Relaxed surfaces of Sr2Pt3O8 (C2/m)

Miller indices refer to the conventional cell with roughly a = 11.5 Å, b = 6.3 Å, c = 5.4 Å, beta = 110.5°. A slab's termination, or an adsorbate's site, needn't be the most stable one. Unless it was free, the lattice is the bulk crystal's, which may come from another functional.

A (100) slab (16 O, 6 Pt and 4 Sr atoms), relaxed in r2SCAN:
26
Lattice="5.3702 0 0 0 6.3056 0 0 0 25.6057" pbc="T T F"
Sr 3.373 0 8.081
O 0.142 0 8.938
O 2.419 1.786 9.017
O 2.419 4.519 9.017
O 5.166 3.153 9.097
Pt 0.724 1.573 10.056
Pt 3.402 3.153 10.102
Pt 0.724 4.733 10.056
O 1.456 0 11.073
O 1.568 3.153 11.08
O 4.389 1.717 11.159
O 4.389 4.588 11.159
Sr 3.381 0 12.507
Sr 5.357 3.153 13.099
O 4.349 1.435 14.447
O 4.349 4.87 14.447
O 1.8 0 14.525
O 1.912 3.153 14.533
Pt 5.337 0 15.503
Pt 2.644 1.58 15.55
Pt 2.644 4.725 15.55
O 3.572 0 16.508
O 0.949 1.367 16.589
O 0.949 4.939 16.589
O 3.226 3.153 16.668
Sr 5.365 3.153 17.525

A (110) slab (16 O, 6 Pt and 4 Sr atoms), relaxed in r2SCAN:
26
Lattice="5.3702 0 0 -2.0021 6.2792 0 0 0 25.2492" pbc="T T F"
O 1.23 3.459 7.911
O 2.343 6.244 8.398
Sr 3.422 2.423 8.519
Pt 0.815 5.138 8.538
O -0.921 4.501 9.344
O 2.013 0.578 9.434
Pt -1.863 6.146 10.043
O 4.576 1.551 10.66
O 1.999 5.348 11.063
Pt 2.862 0.707 11.371
Sr 0.139 3.666 11.535
O -0.811 5.996 11.727
O 2.037 2.409 11.94
O 3.333 0.757 13.309
O 4.179 3.449 13.522
Sr 3.229 5.779 13.714
Pt 2.508 2.459 13.879
O 1.369 4.097 14.186
O 0.794 1.615 14.589
Pt -0.139 3.299 15.206
O 3.357 2.588 15.815
O -1.081 4.944 15.905
Sr 1.948 0.743 16.731
Pt 2.553 4.307 16.711
O 1.025 3.201 16.851
O 2.138 5.986 17.338

A (31-1) slab (64 O, 24 Pt and 16 Sr atoms), relaxed in r2SCAN:
104
Lattice="7.1255 0 0 0.5033 16.5573 0 0 0 27.0403" pbc="T T F"
O 5.296 12.985 7.739
O 0.971 13.786 7.748
O 1.002 5.797 7.827
O 5.334 4.948 7.989
Pt 6.409 6.513 8.049
O 4.897 7.776 8.088
Pt 6.398 14.608 8.105
O 4.841 15.933 8.115
O 7.255 8.377 8.276
O 7.294 16.38 8.451
Sr 1.666 11.748 8.737
Sr 2.563 15.434 8.734
Pt 5.251 0.965 8.846
Sr 2.649 7.238 8.784
Pt 5.718 9.371 8.887
Sr 1.301 3.786 9.061
O 3.608 2.317 9.169
O 3.989 10.574 9.208
O 6.325 2.585 9.369
O 6.585 11.127 9.484
Pt 4.963 12.352 9.571
Pt 4.952 4.015 9.677
O 3.219 13.349 9.906
O 5.92 14.047 9.907
O 3.297 5.189 10.034
O 6.488 4.884 10.543
O 2.13 0.097 10.806
O 4.986 0.726 10.779
O 5.289 8.998 10.831
O 2.466 8.368 10.871
Pt 3.286 1.711 11.129
Pt 3.582 10.009 11.158
O 2.024 11.284 11.285
O 1.836 3.069 11.393
O 4.38 3.363 11.564
O 4.578 11.765 11.551
Sr 6.147 6.865 11.803
Pt 2.978 12.977 11.908
Sr 6.713 2.524 11.96
Pt 2.895 4.704 11.977
Sr 6.94 10.645 11.979
Sr 6.197 15.302 11.96
O 1.355 14.176 12.287
O 1.325 5.928 12.389
O 3.949 14.647 12.516
O 3.888 6.391 12.552
Pt 2.309 7.677 12.739
Pt 2.403 15.945 12.66
O 0.197 0.431 13.04
O 3.096 0.944 12.976
O 3.391 9.327 13.02
O 0.575 8.652 13.093
O 2.616 4.268 13.944
O 2.742 12.605 13.892
O 6.843 3.755 14.009
O 7.051 11.929 13.965
Pt 1.007 13.58 14.246
Pt 0.914 5.312 14.325
O 6.554 14.866 14.432
O 6.493 6.609 14.469
O 1.992 15.329 14.596
O 1.961 7.08 14.698
Sr 3.226 2.175 15.025
Sr 4.245 5.955 15.024
Sr 3.502 10.611 15.006
Pt 7.547 16.552 15.008
Pt 0.338 8.28 15.077
Sr 4.295 14.391 15.182
O 5.558 1.336 15.421
O 5.864 9.491 15.434
O 0.977 1.63 15.591
O 1.293 9.973 15.7
Pt 6.86 11.248 15.827
Pt 6.653 2.988 15.856
O 0.85 12.888 16.114
O 4.953 3.973 16.205
O 0.684 4.602 16.179
O 5.153 12.259 16.153
O 3.954 16.373 16.441
O 7.145 16.067 16.95
O 4.522 7.21 17.078
O 7.223 7.907 17.078
Pt 4.987 0.684 17.308
Pt 5.479 8.905 17.413
O 3.857 10.13 17.501
O 3.614 2.115 17.615
O 6.331 2.382 17.815
O 6.453 10.682 17.777
Sr 1.512 0.914 17.924
Pt 4.687 3.734 18.139
Pt 4.724 11.886 18.097
Sr 1.651 9.509 18.248
Sr 0.668 14.018 18.201
Sr 0.754 5.823 18.25
O 3.148 4.877 18.534
O 3.187 12.879 18.709
O 5.601 5.323 18.87
Pt 4.044 6.649 18.879
O 5.545 13.481 18.896
Pt 4.033 14.744 18.936
O 5.108 16.309 18.996
O 2.346 7.471 19.237
O 5.146 8.272 19.246
O 2.315 15.46 19.157

A (111) slab (24 O, 9 Pt and 6 Sr atoms), relaxed in r2SCAN:
39
Lattice="6.5907 0 0 -1.385 8.1659 0 0 0 25.5994" pbc="T T F"
O 3.855 6.428 8.085
O 5.229 1.143 8.687
O 5.315 3.816 8.944
Pt 3.571 4.691 8.906
O 1.335 7.852 8.866
Sr 1.164 1.369 8.996
Pt 3.178 7.612 9.439
O 3.038 2.881 9.541
Sr 0.02 5.86 9.648
O 2.422 5.799 10.009
Pt 4.82 2.353 10.206
O 5.069 7.525 10.261
O 4.355 0.635 11.189
O 0.049 2.08 11.169
Pt 6.221 0.257 12.026
O 4.446 3.358 11.952
O 0.178 5.06 11.978
Sr 2.768 5.076 12.34
O 0.091 7.988 12.651
Pt -0.312 3.259 12.8
O 4.492 6.696 12.948
Sr 3.199 1.442 13.259
O 5.79 1.459 13.621
O 1.522 3.16 13.647
Pt -0.253 6.261 13.573
O -0.672 4.438 14.43
O 1.613 5.883 14.411
O -0.486 7.159 15.338
Pt 1.147 4.166 15.394
O 3.545 0.719 15.59
Sr 5.947 0.658 15.952
O 2.93 3.638 16.059
Pt 1.405 7.073 16.16
Sr 4.804 5.149 16.604
Pt 2.397 1.827 16.693
O 0.653 2.703 16.655
O 3.247 6.833 16.733
O 0.738 5.375 16.912
O 2.113 0.091 17.514

A (111) slab (24 O, 9 Pt and 6 Sr atoms), relaxed in r2SCAN:
39
Lattice="6.5907 0 0 -1.385 8.1659 0 0 0 25.5994" pbc="T T F"
O 3.931 6.414 8.128
O 5.24 1.129 8.695
O 5.333 3.785 8.921
Pt 3.581 4.677 8.937
O 1.347 7.846 8.853
Sr 1.165 1.364 9
Pt 3.178 7.601 9.442
O 3.034 2.871 9.56
Sr 0.005 5.845 9.625
O 2.402 5.799 10.009
Pt 4.822 2.345 10.208
O 5.063 7.51 10.284
O 4.349 0.629 11.198
O 0.049 2.075 11.172
Pt 6.217 0.257 12.035
O 4.447 3.352 11.953
O 0.174 5.056 11.971
Sr 2.768 5.075 12.327
O 0.09 7.99 12.646
Pt -0.312 3.259 12.8
O 4.493 6.694 12.954
Sr 3.2 1.444 13.272
O 5.794 1.463 13.628
O 1.521 3.167 13.646
Pt -0.25 6.262 13.564
O -0.672 4.444 14.427
O 1.618 5.889 14.401
O -0.48 7.174 15.315
Pt 1.145 4.174 15.392
O 3.566 0.719 15.591
Sr 5.962 0.673 15.975
O 2.934 3.648 16.04
Pt 1.405 7.083 16.158
Sr 4.803 5.155 16.599
Pt 2.387 1.842 16.662
O 0.635 2.734 16.679
O 3.236 6.838 16.747
O 0.728 5.39 16.904
O 2.036 0.105 17.471

A (113) slab (56 O, 21 Pt and 14 Sr atoms), relaxed in r2SCAN:
91
Lattice="6.5907 0 0 -0.8272 18.2115 0 0 0 25.9657" pbc="T T F"
O 2.349 6.064 7.647
O 1.844 15.579 7.626
Pt 3.615 15.149 8.146
O 1.007 8.935 8.238
O 3.309 13.318 8.303
Sr 0.806 13.457 8.3
O 0.029 5.248 8.385
O 4.262 16.951 8.41
Pt 0.795 7.039 8.476
Sr 0.211 17.035 8.62
Pt 1.801 4.686 8.898
O 5.552 14.79 8.944
O 1.54 2.727 9.063
Sr 3.752 7.876 9.429
O 5.011 9.998 9.371
O 3.678 4.029 9.648
Pt 3.286 1.994 9.713
O 2.882 0.04 9.757
O 5.076 1.229 9.831
O 0.844 11.602 9.797
O 6.179 7.75 9.888
Pt 0.271 9.654 9.891
Sr 3.462 11.598 10.083
Pt 3.869 17.521 10.279
O 2.167 9.296 10.631
O 3.574 15.604 10.692
O 1.428 4.742 10.87
Pt 5.418 14.919 10.988
O 5.736 16.981 10.978
Sr 0.043 2.591 11.094
O 5.128 12.952 11.166
O 0.731 14.176 11.19
O 2.665 2.536 11.501
O 3.794 6.405 11.479
Pt 3.277 4.46 11.58
Pt 0.347 12.253 11.662
Sr -0.235 6.309 11.853
O -0.023 10.238 11.879
O 5.115 4.039 12.309
O 3.603 17.802 12.275
O 2.185 11.612 12.4
Pt 1.833 9.579 12.578
Sr 2.251 15.518 12.611
O 1.492 7.636 12.875
O 0.078 1.174 13.014
O 5.062 15.387 12.952
Pt 5.452 17.386 12.983
O 3.649 8.926 13.09
Sr 2.89 1.044 13.354
Pt 3.308 6.983 13.387
O 2.955 4.95 13.566
O 0.026 12.522 13.656
O 0.71 16.971 13.691
O 5.164 6.323 14.087
Sr 5.375 10.253 14.113
Pt 4.794 4.308 14.304
Pt 1.863 12.101 14.385
O 1.347 10.156 14.486
O 2.476 14.026 14.465
O 4.409 2.385 14.776
O 0.012 3.609 14.799
Sr 5.097 13.971 14.871
Pt 6.313 1.643 14.977
O 5.168 17.792 14.987
O 3.713 11.819 15.096
O 1.567 0.958 15.273
O 2.973 7.266 15.334
Pt 0.444 17.252 15.687
Sr 1.679 4.964 15.883
Pt 4.869 6.908 16.074
O 5.553 8.811 16.078
O 0.065 15.332 16.134
O 4.297 4.959 16.169
O 2.258 16.522 16.209
O 1.463 12.533 16.318
Pt 1.854 14.568 16.253
Sr 1.389 8.685 16.536
O 0.129 6.563 16.595
O 3.601 13.834 16.903
O 6.179 1.772 17.022
Pt 3.339 11.875 17.068
Sr 4.103 17.738 17.345
Pt 4.345 9.522 17.49
O 5.111 11.313 17.58
O 0.051 17.822 17.556
Sr 4.335 3.105 17.666
O 1.832 3.243 17.662
O 4.133 7.627 17.728
Pt 1.525 1.413 17.82
O 3.297 0.983 18.34
O 2.792 10.498 18.318

A (31-3) slab (48 O, 18 Pt and 12 Sr atoms), relaxed in r2SCAN:
78
Lattice="10.9462 0 0 5.138 9.8264 0 0 0 25.5008" pbc="T T F"
O 11.282 1.593 7.355
O 6.504 0.302 7.979
Sr 13.742 6.442 8.326
Pt 10.401 0.429 8.395
O 3.853 4.427 8.415
O 3.977 0.468 8.495
O 6.245 3.281 8.624
Pt 10.479 8.763 8.745
Sr 2.092 2.811 8.842
O 11.831 4.982 8.97
O 15.072 8.431 9.025
Pt 5.498 1.513 9.097
O 9.553 7.089 9.129
O 6.094 6.311 9.164
Sr 8.496 3.245 9.537
O 11.953 7.637 9.459
Pt 5.269 4.599 9.739
O 9.876 1.186 10.082
Pt 10.87 6.131 10.232
O 6.377 9.387 10.218
Pt 5.359 7.659 10.444
O 6.898 1.594 10.545
O 4.528 2.793 10.49
O 4.185 6.036 10.685
Sr 13.212 9.285 10.756
O 9.845 4.546 10.968
O 12.144 2.514 11.077
Sr 8.541 9.051 11.225
O 6.654 4.183 11.258
Pt 11.235 0.792 11.5
O 12.127 5.572 11.789
O 10.006 7.21 11.77
Pt 5.84 2.458 12.003
O 6.673 7.284 11.956
O 15.474 8.815 11.959
Pt 11.218 3.814 12.298
O 4.924 0.712 12.565
Sr 8.144 5.505 12.63
O 10.25 2.111 12.683
O 12.312 8.584 12.817
O 1.555 0.156 12.936
Sr 3.472 5.19 12.871
Pt 11.344 6.88 13.203
O 7.089 1.879 13.541
O 4.943 3.41 13.545
Pt 5.776 8.236 13.498
O 12.557 3.484 13.731
O 10.436 5.122 13.712
Pt 6.19 0.076 14.001
O 4.962 6.511 14.243
Sr 3.075 1.643 14.276
O 10.419 8.18 14.424
O 12.718 6.149 14.533
Sr 9.35 1.41 14.745
O 7.432 4.659 14.816
O 7.089 7.901 15.011
O 15.665 9.1 14.956
Pt 6.257 3.035 15.057
O 5.239 1.307 15.283
Pt 11.692 4.563 15.269
O 12.687 9.508 15.419
Pt 6.347 6.095 15.762
O 10.609 3.057 16.042
Sr 14.066 7.449 15.964
O 5.523 4.384 16.337
O 2.063 3.606 16.372
Pt 6.119 9.182 16.404
O 7.491 2.263 16.476
O 10.731 5.712 16.531
Sr 9.525 7.883 16.659
Pt 1.137 1.931 16.756
O 5.372 7.413 16.876
O 2.501 0.4 17.006
Pt 7.023 0.439 17.106
O 7.764 6.267 17.086
Sr 8.821 4.253 17.175
O 10.921 0.566 17.521
O 11.28 9.101 18.146

A (42-1) slab (40 O, 15 Pt and 10 Sr atoms), relaxed in r2SCAN:
65
Lattice="7.1255 0 0 -2.2867 12.2429 0 0 0 25.0309" pbc="T T F"
Sr 3.118 2.903 8.031
O 0.042 8.219 8.138
O 3.965 10.404 8.157
O 1.136 4.253 8.303
O -0.72 10.89 8.254
Pt -0.297 3 8.352
Pt -1.62 9.087 8.397
O 5.645 1.321 8.537
O 1.131 1.577 8.462
O 4.377 7.456 8.461
Pt -2.216 12.108 8.477
O 5.211 4.028 8.597
Sr 1.672 10.023 8.829
Sr 0.727 6.334 9.567
O 5.024 9.022 10.279
O 6.877 0.14 10.421
O 3.64 2.489 10.435
Pt 4.045 7.306 10.398
Pt 5.169 1.166 10.549
O 3.061 5.54 10.478
O 2.307 8.346 10.485
O 1.783 11.688 10.527
Pt 4.697 4.227 10.556
O 5.644 6.034 10.593
O 6.094 2.905 11.037
Sr 1.304 2.052 11.112
Sr -1.886 10.671 11.988
O 1.064 6.729 12.267
O 2.075 0.274 12.516
O 4.919 0.801 12.487
O 1.466 3.904 12.544
O 4.309 4.432 12.515
Pt 2.614 5.48 12.525
O 3.672 7.255 12.46
Pt 2.049 8.474 12.515
Pt 1.484 11.469 12.505
O 0.426 9.693 12.571
O 3.033 10.219 12.764
Sr -1.142 6.278 13.043
Sr 5.08 2.653 13.919
O 0.29 1.801 13.993
O -1.547 10.914 14.438
Pt 1.687 0.478 14.475
Pt 1.215 3.539 14.482
O 2.314 5.26 14.503
O 1.79 8.602 14.546
O 2.744 2.217 14.596
O -0.493 4.566 14.609
Pt 0.052 9.642 14.633
O 1.036 11.408 14.552
O -0.926 7.926 14.752
Sr 3.371 10.614 15.464
Sr 2.426 6.925 16.202
O 1.173 0.677 16.434
O 0.739 3.384 16.494
O 5.254 3.128 16.569
Pt -0.812 4.84 16.554
Pt -1.408 7.862 16.634
O -0.28 9.492 16.57
O 5.248 0.452 16.728
Pt 6.681 1.705 16.679
O 4.817 6.058 16.777
O 0.133 6.544 16.874
O 4.055 8.729 16.893
Sr 3.266 1.802 17

A (132) slab (56 O, 21 Pt and 14 Sr atoms), relaxed in r2SCAN:
91
Lattice="9.684 0 0 -2.9973 12.2718 0 0 0 27.4511" pbc="T T F"
O 4.107 6.887 8.161
O 6.494 9.022 8.482
O 4.827 1.004 8.629
O -1.263 11.573 8.57
O 2.74 8.985 8.823
Sr 1.144 10.992 8.98
Pt 2.516 6.984 9.248
Pt 4.67 8.352 9.249
Sr -1.626 6.862 9.26
Pt -2.535 10.501 9.408
O 7.474 1.797 9.484
O 7.357 4.674 9.734
O 0.291 3.532 9.785
O 2.689 5.11 9.865
O 0.693 6.594 9.947
Pt 5.69 1.373 10.201
Sr 1.634 1.426 10.267
O 5.855 7.124 10.337
Sr 5.063 4.834 10.521
Pt 8.191 3.185 10.641
O 5.579 9.751 10.624
Pt 1.102 4.91 11.002
O 3.88 0.85 11.101
O -1.91 11.297 11.094
O -1.53 8.448 11.164
O 0.893 10.352 11.293
O 6.201 0.012 11.549
O 6.424 2.765 11.522
O 9.239 1.814 11.784
Pt 6.29 8.31 11.894
O -0.621 4.474 12.038
Sr 2.33 8.469 12.11
Sr 5.511 11.808 12.078
Pt -0.894 9.989 12.234
O 1.824 3.476 12.314
O 1.74 6.135 12.485
Pt 1.542 11.849 12.517
O 4.409 5.091 12.885
O 4.548 8.06 12.905
O 6.741 6.781 13.086
O 7.003 9.72 13.134
Pt 0.077 3.026 13.323
O 0.143 8.744 13.444
Sr -0.629 6.475 13.593
O -0.15 11.367 13.554
Pt 2.581 4.789 13.726
Sr 5.791 3.103 13.859
O 2.314 10.482 13.897
O 5.019 0.834 14.007
Pt 5.085 6.552 14.128
O 4.845 12.129 14.317
O 8.104 2.797 14.365
O 0.613 1.518 14.546
O 0.752 4.486 14.566
Pt 0.622 10 14.934
O 3.422 3.443 14.966
O 3.338 6.102 15.137
Pt 3.058 11.86 15.217
Sr 2.832 1.109 15.341
O 5.782 5.104 15.413
Sr 6.337 10.041 15.374
Pt 8.555 1.268 15.557
O 5.607 7.764 15.667
O -1.262 6.813 15.929
O -1.039 9.565 15.902
O 1.272 11.498 16.158
O 6.692 1.13 16.287
O 1.282 8.727 16.35
Pt 4.06 4.668 16.449
O 4.074 10.552 16.357
Pt 6.655 6.393 16.81
O 6.269 12.099 16.828
Sr 0.098 4.744 16.93
O 8.991 2.454 17.114
Sr 3.528 8.152 17.184
Pt -0.528 8.205 17.25
O 4.468 2.984 17.504
O 2.473 4.468 17.586
O 7.488 4.904 17.717
O 4.87 6.046 17.666
O 7.372 7.78 17.967
Pt 4.699 11.349 18.043
Pt 0.492 1.225 18.202
Pt 2.646 2.594 18.204
Sr 6.788 2.716 18.191
Sr 1.02 10.857 18.471
O 2.422 0.592 18.629
O 0.335 8.573 18.822
O 3.428 10.277 18.881
O 8.351 0.556 18.969
O 1.055 2.691 19.29
